Relaxed structures from a DFT study of gaseous HiPr-amd; name: N,N'-diisopropylacetamidine

They can include metastable forms and fragments. An ion may have rearranged or come apart. Learned potentials proposed many of the starting structures.

The neutral form of the molecule with SMILES CC(=NC(C)C)NC(C)C (8 C, 18 H and 2 N atoms, singlet), relaxed in ωB97X-D3(BJ):
28
pbc="F F F"
C -0.234 2.328 0.329
C 0.082 0.879 0.008
N -0.708 -0.114 0.14
C -2.08 0.089 0.586
C -3.01 0.136 -0.629
C -2.458 -1.052 1.53
N 1.348 0.679 -0.499
C 1.894 -0.654 -0.721
C 2.263 -1.344 0.594
C 3.084 -0.548 -1.671
H 0.61 2.989 0.084
H -1.109 2.669 -0.243
H -0.467 2.447 1.398
H -2.198 1.038 1.144
H -2.751 0.976 -1.294
H -4.063 0.248 -0.323
H -2.912 -0.795 -1.211
H -2.364 -2.018 1.008
H -1.786 -1.073 2.402
H -3.494 -0.945 1.89
H 2.012 1.423 -0.368
H 1.091 -1.234 -1.201
H 3.07 -0.795 1.108
H 1.386 -1.389 1.255
H 2.613 -2.373 0.412
H 2.789 -0.085 -2.625
H 3.502 -1.544 -1.881
H 3.889 0.062 -1.225

The cation of the molecule with SMILES CC(=NC(C)C)NC(C)C (8 C, 18 H and 2 N atoms, charge +1, doublet), relaxed in ωB97X-D3(BJ):
28
pbc="F F F"
C -0.296 2.502 -0.201
C 0.097 1.056 -0.302
N -0.85 0.114 -0.366
C -1.938 -0.028 0.589
C -3.22 0.497 -0.08
C -2.062 -1.516 0.939
N 1.352 0.712 -0.424
C 1.844 -0.682 -0.503
C 2.112 -1.22 0.901
C 3.072 -0.708 -1.404
H 0.584 3.157 -0.234
H -0.971 2.76 -1.029
H -0.837 2.666 0.744
H -1.726 0.551 1.504
H -3.149 1.567 -0.321
H -4.059 0.357 0.619
H -3.429 -0.063 -1.003
H -2.269 -2.108 0.036
H -1.145 -1.897 1.412
H -2.893 -1.647 1.648
H 2.042 1.453 -0.439
H 1.021 -1.251 -0.966
H 2.916 -0.653 1.395
H 1.21 -1.168 1.53
H 2.426 -2.272 0.841
H 2.842 -0.329 -2.411
H 3.435 -1.741 -1.503
H 3.892 -0.109 -0.973

The neutral form of the molecule with SMILES CC([NH])=NC(C)C (5 C, 11 H and 2 N atoms, doublet), relaxed in ωB97X-D3(BJ):
18
pbc="F F F"
C 2.179 -0.221 -0.447
C 1.432 0.019 0.848
N 2.15 0.242 1.934
N 0.095 0.015 0.961
C -0.729 -0.178 -0.22
C -1.111 1.209 -0.759
C -1.965 -0.986 0.172
H 1.993 -1.238 -0.825
H 3.254 -0.103 -0.267
H 1.866 0.488 -1.228
H 1.486 0.373 2.703
H -0.185 -0.721 -1.014
H -1.647 1.779 0.015
H -0.221 1.785 -1.055
H -1.766 1.106 -1.638
H -2.534 -0.456 0.951
H -2.619 -1.142 -0.701
H -1.678 -1.971 0.57

The cation of the molecule with SMILES CC([NH])=NC(C)C (5 C, 11 H and 2 N atoms, charge +1, singlet), relaxed in ωB97X-D3(BJ):
18
pbc="F F F"
C 2.198 0.326 -0.788
C 1.306 -0.074 0.35
N 1.587 -0.511 1.488
N -0.155 0.048 0.083
C -0.945 -0.794 0.652
C -0.583 1.154 -0.789
C -2.418 -0.858 0.565
H 1.914 -0.197 -1.714
H 3.235 0.067 -0.541
H 2.153 1.409 -0.976
H 2.59 -0.614 1.636
H -0.43 -1.527 1.285
H -1.67 1.26 -0.762
H -0.123 2.082 -0.423
H -0.258 0.96 -1.82
H -2.816 -0.666 1.578
H -2.881 -0.169 -0.148
H -2.704 -1.894 0.324

The anion of the molecule with SMILES CC([NH])=NC(C)C (5 C, 11 H and 2 N atoms, charge -1, singlet), relaxed in ωB97X-D3(BJ):
18
pbc="F F F"
C 1.909 1.9 0.815
C 1.087 0.987 -0.091
N 1.164 1.288 -1.383
N 0.414 0.046 0.569
C -0.434 -0.816 -0.219
C -1.764 -0.133 -0.589
C -0.706 -2.104 0.566
H 2.848 2.191 0.317
H 1.341 2.824 1.021
H 2.12 1.403 1.774
H 0.564 0.661 -1.916
H 0.059 -1.116 -1.175
H -2.403 -0.776 -1.226
H -2.321 0.108 0.333
H -1.573 0.81 -1.124
H 0.244 -2.614 0.796
H -1.358 -2.801 0.007
H -1.191 -1.857 1.526

The neutral form of the molecule with SMILES C[CH]N=C(C)NC(C)C (7 C, 15 H and 2 N atoms, doublet), relaxed in ωB97X-D3(BJ):
24
pbc="F F F"
C 2.875 -0.418 2.067
C 2.188 0.476 1.083
N 0.964 0.179 0.646
C 0.33 0.928 -0.228
C 0.891 2.176 -0.855
N -0.961 0.595 -0.573
C -1.576 -0.671 -0.191
C -1 -1.847 -0.985
C -3.089 -0.551 -0.355
H 3.142 0.122 2.993
H 3.818 -0.828 1.66
H 2.217 -1.259 2.332
H 2.724 1.372 0.735
H 0.187 2.622 -1.573
H 1.116 2.933 -0.085
H 1.834 1.958 -1.382
H -1.328 1.035 -1.402
H -1.334 -0.82 0.872
H -1.437 -2.8 -0.645
H -1.22 -1.734 -2.06
H 0.089 -1.897 -0.85
H -3.489 0.275 0.253
H -3.356 -0.364 -1.41
H -3.587 -1.483 -0.048

The cation of the molecule with SMILES C[CH]N=C(C)NC(C)C (7 C, 15 H and 2 N atoms, charge +1, singlet), relaxed in ωB97X-D3(BJ):
24
pbc="F F F"
C 2.646 -0.467 2.101
C 2.015 -0.014 0.833
N 0.928 0.637 0.806
C 0.25 1.189 -0.213
C 0.687 2.523 -0.729
N -0.837 0.622 -0.656
C -1.376 -0.683 -0.206
C -0.757 -1.816 -1.022
C -2.895 -0.632 -0.306
H 3.671 -0.063 2.161
H 2.745 -1.565 2.088
H 2.065 -0.15 2.976
H 2.527 -0.274 -0.112
H -0.009 2.925 -1.477
H 0.77 3.227 0.112
H 1.688 2.421 -1.177
H -1.371 1.126 -1.353
H -1.075 -0.775 0.849
H -1.141 -2.783 -0.665
H -1.015 -1.72 -2.088
H 0.339 -1.831 -0.929
H -3.312 0.185 0.301
H -3.219 -0.504 -1.352
H -3.322 -1.578 0.058

The anion of the molecule with SMILES C[CH]N=C(C)NC(C)C (7 C, 15 H and 2 N atoms, charge -1, singlet), relaxed in ωB97X-D3(BJ):
24
pbc="F F F"
C 1.686 1.046 3.256
C 1.639 1.134 1.75
N 0.538 0.767 1.105
C 0.384 0.726 -0.2
C 1.443 1.2 -1.143
N -0.938 0.435 -0.732
C -1.325 -0.978 -0.676
C -0.452 -1.789 -1.63
C -2.807 -1.12 -1.022
H 2.14 1.939 3.734
H 2.251 0.169 3.651
H 0.656 0.957 3.643
H 2.585 1.331 1.215
H 1.092 1.162 -2.187
H 1.758 2.249 -0.915
H 2.381 0.603 -1.071
H -1.619 0.957 -0.186
H -1.164 -1.375 0.35
H -0.683 -2.867 -1.567
H -0.607 -1.451 -2.669
H 0.609 -1.64 -1.375
H -3.432 -0.539 -0.321
H -3 -0.741 -2.04
H -3.134 -2.174 -0.971

The neutral form of the molecule with SMILES C[C](C)N=C(C)NC(C)C (8 C, 17 H and 2 N atoms, doublet), relaxed in ωB97X-D3(BJ):
27
pbc="F F F"
C 2.987 0.842 0.64
C 1.94 -0.223 0.85
C 2.358 -1.458 1.598
N 0.693 -0.2 0.364
C 0.026 0.834 -0.077
C 0.346 2.295 0.142
N -1.121 0.608 -0.814
C -1.698 -0.722 -0.98
C -2.654 -0.7 -2.17
C -2.383 -1.211 0.299
H 3.021 1.59 1.455
H 2.835 1.385 -0.304
H 3.987 0.378 0.603
H 1.528 -2.177 1.639
H 3.228 -1.949 1.122
H 2.664 -1.221 2.634
H 0.949 2.72 -0.677
H -0.585 2.882 0.199
H 0.893 2.438 1.081
H -1.777 1.373 -0.851
H -0.856 -1.395 -1.2
H -2.135 -0.385 -3.088
H -3.49 -0.002 -1.99
H -3.088 -1.698 -2.338
H -3.237 -0.561 0.555
H -1.669 -1.204 1.135
H -2.762 -2.238 0.173

The cation of the molecule with SMILES C[C](C)N=C(C)NC(C)C (8 C, 17 H and 2 N atoms, charge +1, singlet), relaxed in ωB97X-D3(BJ):
27
pbc="F F F"
C 2.325 0.428 0.948
C 1.879 -0.434 -0.2
C 2.701 -1.643 -0.524
N 0.839 -0.188 -0.892
C -0.028 0.826 -0.926
C 0.345 2.076 -1.662
N -1.235 0.677 -0.445
C -1.74 -0.526 0.254
C -1.415 -0.452 1.744
C -3.233 -0.65 -0.027
H 1.637 1.261 1.149
H 2.422 -0.186 1.857
H 3.329 0.828 0.733
H 2.7 -2.329 0.338
H 3.748 -1.346 -0.693
H 2.314 -2.163 -1.409
H 1.231 2.526 -1.19
H 0.615 1.815 -2.695
H -0.474 2.808 -1.673
H -1.891 1.433 -0.597
H -1.204 -1.374 -0.202
H -1.767 -1.364 2.247
H -1.914 0.411 2.213
H -0.333 -0.365 1.918
H -3.786 0.208 0.39
H -3.436 -0.717 -1.106
H -3.626 -1.56 0.449

The anion of the molecule with SMILES C[C](C)N=C(C)NC(C)C (8 C, 17 H and 2 N atoms, charge -1, singlet), relaxed in ωB97X-D3(BJ):
27
pbc="F F F"
C -2.86 2.221 -0.315
C -2.219 0.849 -0.374
C -3 -0.269 0.281
N -0.899 0.816 -0.453
C -0.127 -0.263 -0.439
C -0.602 -1.589 -0.988
N 1.291 0.013 -0.683
C 2.135 0.035 0.513
C 2.247 -1.37 1.1
C 3.512 0.597 0.157
H -3.807 2.283 -0.886
H -2.167 2.969 -0.731
H -3.106 2.537 0.729
H -2.433 -0.636 1.17
H -3.984 0.095 0.632
H -3.194 -1.16 -0.342
H 0.267 -2.186 -1.309
H -1.251 -1.414 -1.882
H -1.199 -2.21 -0.296
H 1.316 0.946 -1.086
H 1.68 0.688 1.291
H 2.715 -2.052 0.368
H 2.852 -1.37 2.024
H 1.243 -1.754 1.336
H 4.169 0.64 1.043
H 3.426 1.618 -0.252
H 3.995 -0.034 -0.609

The neutral form of the molecule with SMILES C[CH]NC(C)=NC(C)C (7 C, 15 H and 2 N atoms, doublet), relaxed in ωB97X-D3(BJ):
24
pbc="F F F"
C 3.743 -1.169 0.168
C 2.279 -0.94 0.323
N 1.78 0.327 0.083
C 0.435 0.656 0.035
C 0.166 2.133 -0.179
N -0.433 -0.267 0.17
C -1.854 0.043 0.093
C -2.594 -0.799 1.132
C -2.361 -0.249 -1.322
H 4.03 -2.14 0.597
H 4.07 -1.172 -0.893
H 4.338 -0.392 0.683
H 1.536 -1.734 0.353
H 2.439 1.083 0.002
H 1.096 2.698 -0.336
H -0.478 2.289 -1.057
H -0.35 2.563 0.693
H -2.058 1.108 0.317
H -2.429 -1.87 0.935
H -3.678 -0.599 1.107
H -2.222 -0.581 2.145
H -2.166 -1.302 -1.579
H -1.846 0.379 -2.066
H -3.445 -0.064 -1.403

The cation of the molecule with SMILES C[CH]NC(C)=NC(C)C (7 C, 15 H and 2 N atoms, charge +1, singlet), relaxed in ωB97X-D3(BJ):
24
pbc="F F F"
C 3.589 0.99 -0.906
C 2.184 0.667 -0.592
N 1.823 -0.289 0.182
C 0.406 -0.619 0.501
C 0.313 -1.793 1.429
N -0.431 0.119 -0.05
C -1.88 -0.019 0.113
C -2.469 -0.4 -1.245
C -2.424 1.311 0.631
H 3.724 0.943 -2
H 4.311 0.328 -0.409
H 3.78 2.038 -0.621
H 1.35 1.244 -1.016
H 2.537 -0.869 0.616
H 0.767 -2.685 0.967
H 0.843 -1.584 2.372
H -0.732 -2.024 1.666
H -2.119 -0.812 0.842
H -2.242 0.374 -1.995
H -2.067 -1.361 -1.601
H -3.562 -0.494 -1.163
H -1.981 1.573 1.604
H -3.514 1.243 0.758
H -2.207 2.121 -0.083

The anion of the molecule with SMILES C[CH]NC(C)=NC(C)C (7 C, 15 H and 2 N atoms, charge -1, singlet), relaxed in ωB97X-D3(BJ):
24
pbc="F F F"
C 3.293 0.225 0.624
C 2.071 0.365 1.524
N 0.878 0.065 0.71
C -0.171 0.879 0.466
C -0.171 2.209 1.181
N -1.188 0.633 -0.317
C -1.237 -0.638 -1.016
C -2.168 -0.493 -2.223
C -1.727 -1.768 -0.095
H 4.222 0.253 1.227
H 3.341 -0.726 0.017
H 3.372 1.048 -0.115
H 2.124 -0.432 2.299
H 0.871 -0.797 0.174
H -0.178 2.055 2.27
H 0.76 2.753 0.97
H -1.054 2.777 0.859
H -0.239 -0.93 -1.414
H -3.176 -0.201 -1.882
H -2.246 -1.435 -2.796
H -1.8 0.299 -2.894
H -2.744 -1.533 0.263
H -1.076 -1.867 0.787
H -1.757 -2.74 -0.619
